Relaxed crystal structures

MgZn2BeTe4 (I-4), relaxed in r2SCAN+rVV10:
{"group": "I-4", "cell": {"a": 6.051, "c": 12.158}, "sites": [["Zn", "2a", 0, 0, 0], ["Be", "2b", 0, 0, 0.5], ["Mg", "2c", 0, 0.5, 0.25], ["Zn", "2d", 0, 0.5, 0.75], ["Te", "8g", 0.2454, 0.2278, 0.3839]]}

LiZn2AlTe4 (I-4), relaxed in r2SCAN+rVV10:
{"group": "I-4", "cell": {"a": 6.108, "c": 12.27}, "sites": [["Zn", "2a", 0, 0, 0], ["Al", "2b", 0, 0, 0.5], ["Li", "2c", 0, 0.5, 0.25], ["Zn", "2d", 0, 0.5, 0.75], ["Te", "8g", 0.2512, 0.2453, 0.3759]]}

MgZn2BeTe4 (Pc), relaxed in r2SCAN+rVV10:
{"group": "Pn", "cell": {"a": 8.522, "b": 7.421, "c": 7.042, "beta": 89.92}, "sites": [["Zn", "2a", 0.25, 0.3262, 0], ["Mg", "2a", 0.7478, 0.3336, 0], ["Zn", "2a", -0.0002, 0.8412, -0.0016], ["Be", "2a", 0.4982, 0.8334, -0.0024], ["Te", "2a", 0.2372, 0.3129, 0.3746], ["Te", "2a", 0.7608, 0.3315, 0.3938], ["Te", "2a", 0.9912, 0.8587, 0.3737], ["Te", "2a", 0.5069, 0.8344, 0.3467]]}
